Relaxed structures from a DFT study of these cases:
- MoCl5 adsorbed on a full inhibitor layer of butyltrihydroxysilane (bound by Si(nBu)(OH)3 → SiC4H11O3* + ½ H2; 5.6 per nm²) on bare TiN(100)
- the reaction MoCl5 → MoCl4* + Cl* at a full inhibitor layer of butyltrihydroxysilane (bound by Si(nBu)(OH)3 → SiC4H11O3* + ½ H2; 5.6 per nm²) on bare TiN(100)
- the reaction [C4H10O3Si]H* + MoCl5 → [C4H10O3Si]MoCl4* + HCl at a full inhibitor layer of butyltrihydroxysilane (bound by Si(nBu)(OH)3 → SiC4H11O3* + ½ H2; 5.6 per nm²) on bare TiN(100)
- MoCl5 adsorbed on a full inhibitor layer of butyltrihydroxysilane (bound by Si(nBu)(OH)3 → SiC4H11O3* + ½ H2; 5.6 per nm²), less one molecule per cell, on bare TiN(100)
- the reaction MoCl5 → MoCl4* + Cl* at a full inhibitor layer of butyltrihydroxysilane (bound by Si(nBu)(OH)3 → SiC4H11O3* + ½ H2; 5.6 per nm²), less one molecule per cell, on bare TiN(100)
- the reaction [C4H10O3Si]H* + MoCl5 → [C4H10O3Si]MoCl4* + HCl at a full inhibitor layer of butyltrihydroxysilane (bound by Si(nBu)(OH)3 → SiC4H11O3* + ½ H2; 5.6 per nm²), less one molecule per cell, on bare TiN(100)

They can include metastable forms and reference structures, such as a clean host or a free molecule. Learned potentials proposed many of the starting structures, and made any amorphous part.

A slab (C36Cl4H98MoN80O27Si9Ti80, net moment 2.9 μB), relaxed in r2SCAN+rVV10 with the first 80 atoms held:
335
Lattice="13.3585 0 0 0 13.3585 0 0 0 30" pbc="T T F"
N 0 0 6
N 6.679 0 6
Ti 4.676 0.668 6
Ti 11.355 0.668 6
N 2.672 1.336 6
N 9.351 1.336 6
Ti 0.668 2.004 6
Ti 7.347 2.004 6
N 5.343 2.672 6
N 12.023 2.672 6
Ti 3.34 3.34 6
Ti 10.019 3.34 6
N 1.336 4.008 6
N 8.015 4.008 6
Ti 6.011 4.676 6
Ti 12.691 4.676 6
N 4.008 5.343 6
N 10.687 5.343 6
Ti 2.004 6.011 6
Ti 8.683 6.011 6
N 0 6.679 6
N 6.679 6.679 6
Ti 4.676 7.347 6
Ti 11.355 7.347 6
N 2.672 8.015 6
N 9.351 8.015 6
Ti 0.668 8.683 6
Ti 7.347 8.683 6
N 5.343 9.351 6
N 12.023 9.351 6
Ti 3.34 10.019 6
Ti 10.019 10.019 6
N 1.336 10.687 6
N 8.015 10.687 6
Ti 6.011 11.355 6
Ti 12.691 11.355 6
N 4.008 12.023 6
N 10.687 12.023 6
Ti 2.004 12.691 6
Ti 8.683 12.691 6
Ti 0 0 8.112
Ti 6.679 0 8.112
N 4.676 0.668 8.112
N 11.355 0.668 8.112
Ti 2.672 1.336 8.112
Ti 9.351 1.336 8.112
N 0.668 2.004 8.112
N 7.347 2.004 8.112
Ti 5.343 2.672 8.112
Ti 12.023 2.672 8.112
N 3.34 3.34 8.112
N 10.019 3.34 8.112
Ti 1.336 4.008 8.112
Ti 8.015 4.008 8.112
N 6.011 4.676 8.112
N 12.691 4.676 8.112
Ti 4.008 5.343 8.112
Ti 10.687 5.343 8.112
N 2.004 6.011 8.112
N 8.683 6.011 8.112
Ti 0 6.679 8.112
Ti 6.679 6.679 8.112
N 4.676 7.347 8.112
N 11.355 7.347 8.112
Ti 2.672 8.015 8.112
Ti 9.351 8.015 8.112
N 0.668 8.683 8.112
N 7.347 8.683 8.112
Ti 5.343 9.351 8.112
Ti 12.023 9.351 8.112
N 3.34 10.019 8.112
N 10.019 10.019 8.112
Ti 1.336 10.687 8.112
Ti 8.015 10.687 8.112
N 6.011 11.355 8.112
N 12.691 11.355 8.112
Ti 4.008 12.023 8.112
Ti 10.687 12.023 8.112
N 2.004 12.691 8.112
N 8.683 12.691 8.112
Ti 4.679 0.678 10.232
Ti 11.358 0.671 10.227
N 9.353 1.341 10.246
Ti 0.664 2.002 10.242
Ti 7.348 2.005 10.221
Ti 3.344 3.34 10.22
Ti 10.015 3.345 10.241
N 1.337 4.004 10.249
Ti 6.018 4.675 10.228
Ti 12.689 4.668 10.23
Ti 2.003 6.01 10.229
Ti 8.694 6.014 10.233
Ti 4.676 7.338 10.215
Ti 11.354 7.35 10.244
N 2.673 8.016 10.244
Ti 0.666 8.678 10.224
Ti 7.356 8.682 10.215
Ti 3.333 10.025 10.228
Ti 10.025 10.004 10.224
N 8.018 10.691 10.213
Ti 6.009 11.37 10.205
Ti 12.699 11.35 10.239
N 4.006 12.029 10.241
N 10.685 12.02 10.25
Ti 2.001 12.692 10.221
Ti 8.673 12.705 10.22
N 6.676 0.01 10.255
N 2.67 1.335 10.268
N 5.346 2.676 10.252
N 12.02 2.67 10.271
N 8.018 4.012 10.271
N 4.01 5.342 10.255
N 10.691 5.344 10.252
N -0.001 6.676 10.268
N 6.687 6.681 10.255
N 9.357 8.012 10.268
N 5.341 9.352 10.25
N 12.026 9.35 10.254
N 1.337 10.684 10.264
N 13.357 13.356 10.251
N 6 11.363 12.224
N 11.351 0.65 12.288
N 4.672 0.69 12.315
Ti 9.346 1.33 12.325
N 0.655 2.003 12.338
N 7.352 2 12.281
Ti 5.343 2.684 12.35
N 3.352 3.323 12.267
N 10.005 3.348 12.336
Ti 1.338 4.001 12.335
N 6.015 4.703 12.303
N 12.703 4.651 12.286
Ti 10.688 5.344 12.342
N 1.999 6.019 12.303
N 8.686 6.013 12.316
Ti 6.708 6.706 12.309
N 4.689 7.332 12.264
N 11.355 7.359 12.33
Ti 2.671 8.012 12.328
N 0.679 8.667 12.283
N 7.352 8.688 12.261
N 3.339 10.033 12.32
N 10.013 10.012 12.312
Ti 8.012 10.691 12.261
N 12.688 11.357 12.316
Ti 4.026 12.035 12.331
Ti 10.674 12.012 12.325
N 2.009 12.674 12.278
N 8.67 12.705 12.291
Ti 13.347 13.342 12.336
Ti 2.667 1.326 12.448
Ti 0.013 6.676 12.446
Ti 5.325 9.357 12.392
Ti 12.034 9.363 12.355
Ti 1.344 10.688 12.441
Ti 6.695 0.028 12.523
Ti 12.014 2.649 12.457
Ti 8.016 4.018 12.47
Ti 4.034 5.357 12.481
Ti 9.36 8.031 12.506
O 3.907 5.271 14.31
O 5.216 9.147 14.312
O 6.585 0.033 14.379
O 2.518 1.179 14.378
O 11.819 2.477 14.398
O 5.502 2.851 14.437
O 1.593 4.019 14.407
O 7.844 3.982 14.381
O 10.903 5.39 14.424
O 13.273 6.546 14.378
O 9.287 7.959 14.426
O 2.841 8.055 14.416
O 1.222 10.601 14.394
O 4.291 12.108 14.391
O 9.423 1.347 14.49
O 12.27 9.433 14.466
O 0.156 13.327 14.482
H 6.196 8.062 14.58
Cl 7.536 10.736 14.558
O 6.827 7.27 14.701
Cl 10.588 11.985 14.762
H 1.164 3.263 14.948
H 3.892 11.331 14.921
H 8.909 0.654 14.955
H 5.153 2.047 14.972
H 10.489 4.618 14.965
H 2.492 7.256 14.953
H 11.867 8.651 14.987
H 13.079 12.619 15.026
H 3.739 1.035 15.237
H 13.026 2.318 15.219
H 9.018 3.726 15.215
H 1.108 6.283 15.242
H 10.467 7.719 15.249
H 2.413 10.411 15.166
Si 2.742 4.809 15.323
Si 3.989 8.853 15.32
Si 1.292 0.811 15.373
Si 10.586 2.149 15.406
Si 6.594 3.68 15.395
H 6.131 5.859 15.413
Si 12.029 6.177 15.352
Si 0.099 10.074 15.439
Si 5.382 12.924 15.369
Si 8.182 7.684 15.621
O 0.542 2.227 15.74
O 9.88 3.59 15.747
O 3.278 10.276 15.704
O 4.604 0.971 15.76
O 1.967 6.189 15.775
O 11.319 7.588 15.797
O 6.005 5.066 15.967
O 12.965 11.439 16.21
Mo 9.119 10.689 16.292
H 0.809 7.92 16.436
H 8.606 5.366 16.501
H 4.838 6.925 16.498
H 3.527 2.868 16.583
H 12.738 4.187 16.562
O 8.184 8.992 16.594
H 7.254 1.667 16.652
H 2.134 12.301 16.677
C 3.246 3.893 16.839
C 12.559 5.23 16.846
C 4.575 7.939 16.813
C 0.679 8.94 16.787
H 12.228 11.333 16.842
H 11.191 0.294 16.87
C 7.108 2.723 16.898
C 8.604 6.388 16.869
H 6.347 11.235 16.908
C 5.517 11.941 16.944
C 1.877 13.339 16.916
C 11.154 1.381 16.991
H 1.685 9.298 17.025
H 4.615 11.326 16.962
Cl 8.485 12.847 16.953
H 12.194 1.699 17.117
H 8.109 3.105 17.129
H 4.181 4.374 17.14
H 0.192 5.617 17.102
H 9.637 6.628 17.133
H 5.534 8.413 17.074
H 2.831 0.459 17.164
H 1.333 3.424 17.765
H 2.755 7.358 17.82
H 10.712 4.849 17.912
H 12.206 8.598 17.89
H 13.335 13.027 17.933
H 5.313 2.33 18.041
C 2.283 3.893 18.034
H 6.77 6.089 17.969
H 6.176 0.282 18.114
C 11.692 5.287 18.107
C 3.701 7.842 18.067
C 13.219 8.951 18.082
C 0.983 0.019 18.161
H 9.344 1.456 18.18
C 6.26 2.859 18.171
C 7.765 6.497 18.152
Cl 10.543 10.616 18.186
C 5.559 12.756 18.243
C 10.394 1.722 18.279
H 6.007 3.912 18.336
H 2.05 4.927 18.314
H 11.514 6.331 18.385
H 7.637 7.549 18.422
H 3.455 8.845 18.433
H 13.114 9.979 18.44
H 0.874 1.056 18.501
H 10.421 2.802 18.456
H 4.549 13.12 18.466
H 4.632 6.052 18.788
H 3.153 2.15 18.937
H 0.612 7.094 18.877
H 5.419 9.973 18.89
H 1.755 11.518 18.895
H 12.566 3.526 18.959
H 8.638 4.74 19.022
H 7.383 1.333 19.202
C 2.887 3.173 19.235
C 4.395 7.052 19.172
C 0.464 8.129 19.21
H 11.127 13.289 19.19
C 12.359 4.558 19.267
C 8.409 5.769 19.323
H 7.142 11.718 19.254
C 1.557 12.525 19.288
C 6.972 2.324 19.413
H 5.358 7.52 19.398
C 6.089 11.962 19.435
C 10.978 0.976 19.476
H 3.831 3.659 19.498
H 13.337 5.011 19.455
H 9.372 6.238 19.547
H 1.457 8.513 19.455
H 7.838 2.955 19.634
H 2.532 12.928 19.587
H 11.973 1.377 19.703
C 5.314 10.682 19.714
H 4.246 10.883 19.847
H 1.041 2.619 20.244
H 11.936 7.807 20.233
H 13.033 11.995 20.222
H 2.622 6.43 20.265
H 6.069 12.606 20.321
H 10.565 4.103 20.4
H 6.573 5.295 20.372
H 9.154 0.501 20.535
H 5.219 1.58 20.451
C 1.986 3.124 20.46
C 3.578 6.925 20.45
C 12.947 8.157 20.455
C 0.638 12.432 20.497
C 6.072 2.239 20.637
C 11.547 4.555 20.553
C 7.541 5.761 20.572
H 5.677 10.186 20.617
C 10.097 1.021 20.716
H 1.746 4.128 20.817
H 12.856 9.176 20.84
H 0.442 0.062 20.92
H 5.676 3.219 20.914
H 11.387 5.57 20.922
H 7.35 6.779 20.921
H 3.363 7.907 20.881
H 9.861 2.046 21.012
H 4.116 6.344 21.203
H 2.471 2.588 21.279
H 12.056 3.99 21.337
H 13.356 7.531 21.251
H 1.076 11.814 21.284
H 8.015 5.211 21.388
H 6.616 1.847 21.499
H 10.586 0.535 21.563
